Relaxed structures: Im-3m Li(100) on R-3m PtTe(0001)

8 cells of Li(100) on 7 of PtTe(0001), with [010] along [10-10]; the film is strained by −0.3% and −1.3% in the plane and +1.5% along its normal. The learned potential PET-MAD placed the film on the substrate, for up to three pairs of terminations. DFT then relaxed up to 6 Å on each side of the interface, with the rest of the substrate held and the rest of the film rigid, and the same atoms of each slab alone.

The interface (Li56Pt28Te28), relaxed in r2SCAN+rVV10:
112
Lattice="0 6.8589 0 -13.8599 -3.4294 0 0 0 35.84" pbc="T T F"
Te -11.886 -0.003 6.719
Te -7.926 -0.003 6.719
Te -3.966 -0.003 6.719
Te -9.905 3.427 6.719
Te -5.946 3.427 6.719
Te -1.986 3.427 6.719
Te -0.006 6.856 6.719
Pt -9.905 -1.146 7.953
Pt -5.945 -1.146 7.953
Pt -11.885 2.284 7.953
Pt -7.925 2.284 7.953
Pt -3.965 2.284 7.953
Pt -0.005 2.284 7.953
Pt -1.985 5.713 7.953
Pt -11.884 -2.288 9.441
Pt -9.904 1.142 9.441
Pt -5.944 1.142 9.441
Pt -1.984 1.142 9.441
Pt -7.924 4.571 9.441
Pt -3.964 4.571 9.441
Pt -0.004 4.571 9.441
Te -11.883 0 10.694
Te -7.924 0 10.694
Te -3.964 0 10.694
Te -0.004 0 10.694
Te -9.903 3.43 10.694
Te -5.944 3.43 10.694
Te -1.984 3.43 10.694
Te -9.885 -1.192 13.39
Te -11.842 2.258 13.441
Te -7.874 2.3 13.436
Te -3.937 2.336 13.448
Te -0.008 2.267 13.386
Te -2.006 5.715 13.463
Te -5.96 -1.121 13.56
Pt -11.881 -2.304 14.637
Pt -13.843 1.142 14.644
Pt -9.875 1.118 14.64
Pt -5.914 1.177 14.713
Pt -1.962 1.166 14.67
Pt -7.916 4.553 14.732
Pt -3.966 4.599 14.758
Pt -11.851 0.029 16.099
Pt -7.934 -0.027 16.135
Pt -13.856 3.408 16.092
Pt -9.959 3.36 16.096
Pt -1.923 3.474 16.124
Pt -3.933 0.004 16.156
Pt -5.946 3.474 16.255
Li -5.952 1.047 17.186
Te -13.804 -1.169 17.302
Te -9.914 -1.227 17.308
Te -3.817 2.329 17.538
Te -8.115 2.231 17.605
Te -1.974 5.753 17.576
Te -11.969 2.258 17.66
Te -6.085 -1.262 18.16
Li -10.102 0.824 18.839
Li -3.918 0.131 18.887
Li -0.009 0.201 18.872
Li -6.127 3.207 18.945
Li -10.035 3.574 18.916
Li -0.128 4.288 18.904
Li -3.694 4.375 19.106
Li -11.985 -1.194 19.822
Li -8.259 -1.215 19.893
Li -1.857 2.152 19.991
Li -8.175 2.043 20.463
Li -11.998 2.22 20.498
Li -1.808 5.793 20.551
Li -5.397 -1.228 20.805
Li -4.811 1.971 20.868
Li -13.802 0.426 22.047
Li -13.72 -2.821 22.088
Li -10.217 0.386 22.05
Li -10.161 3.986 22.055
Li -6.853 3.826 22.316
Li -3.284 3.932 22.258
Li -3.256 0.394 22.406
Li -6.883 0.474 22.446
Li -11.992 -1.239 23.996
Li -8.527 -1.239 23.996
Li -5.062 -1.239 23.996
Li -11.992 2.19 23.996
Li -8.527 2.19 23.996
Li -5.062 2.19 23.996
Li -1.597 2.19 23.996
Li -1.597 5.62 23.996
Li -13.725 -2.95 25.705
Li -13.725 0.48 25.705
Li -10.26 0.48 25.705
Li -6.795 0.48 25.705
Li -3.33 0.48 25.705
Li -10.26 3.909 25.705
Li -6.795 3.909 25.705
Li -3.33 3.909 25.705
Li -11.991 -1.228 27.414
Li -8.526 -1.228 27.414
Li -5.061 -1.228 27.414
Li -11.991 2.202 27.414
Li -8.526 2.202 27.414
Li -5.061 2.202 27.414
Li -1.596 2.202 27.414
Li -1.596 5.631 27.414
Li -13.724 -2.94 29.288
Li -13.724 0.489 29.288
Li -10.259 0.489 29.288
Li -6.794 0.489 29.288
Li -3.329 0.489 29.288
Li -10.259 3.919 29.288
Li -6.794 3.919 29.288
Li -3.329 3.919 29.288

The strained slab of Im-3m Li(100) alone (Li56), relaxed in r2SCAN+rVV10:
56
Lattice="0 6.8589 0 -13.8599 -3.4294 0 0 0 24" pbc="T T F"
Li -13.727 -2.965 6.708
Li -13.727 0.464 6.708
Li -10.262 0.464 6.708
Li -6.798 0.464 6.708
Li -3.333 0.464 6.708
Li -10.262 3.894 6.708
Li -6.798 3.894 6.708
Li -3.333 3.894 6.708
Li -11.995 -1.253 8.582
Li -8.53 -1.253 8.582
Li -5.065 -1.253 8.582
Li -11.995 2.176 8.582
Li -8.53 2.176 8.582
Li -5.065 2.176 8.582
Li -1.6 2.176 8.582
Li -1.6 5.606 8.582
Li -13.728 -2.974 10.292
Li -13.728 0.455 10.292
Li -10.263 0.455 10.292
Li -6.798 0.455 10.292
Li -3.333 0.455 10.292
Li -10.263 3.885 10.292
Li -6.798 3.885 10.292
Li -3.333 3.885 10.292
Li -11.995 -1.264 12.001
Li -8.53 -1.264 12.001
Li -11.995 2.166 12.001
Li -8.53 2.166 12.001
Li -5.065 2.166 12.001
Li -1.6 2.166 12.001
Li -5.065 5.595 12.001
Li -1.6 5.595 12.001
Li -13.728 -2.974 13.709
Li -13.728 0.455 13.709
Li -10.263 0.455 13.709
Li -6.798 0.455 13.709
Li -3.333 0.455 13.709
Li -10.263 3.885 13.709
Li -6.798 3.885 13.709
Li -3.333 3.885 13.709
Li -11.994 -1.252 15.418
Li -8.529 -1.252 15.418
Li -5.064 -1.252 15.418
Li -11.994 2.177 15.418
Li -8.529 2.177 15.418
Li -5.064 2.177 15.418
Li -1.599 2.177 15.418
Li -1.599 5.606 15.418
Li -13.727 -2.965 17.292
Li -13.727 0.465 17.292
Li -10.262 0.465 17.292
Li -6.797 0.465 17.292
Li -3.332 0.465 17.292
Li -10.262 3.894 17.292
Li -6.797 3.894 17.292
Li -3.332 3.894 17.292
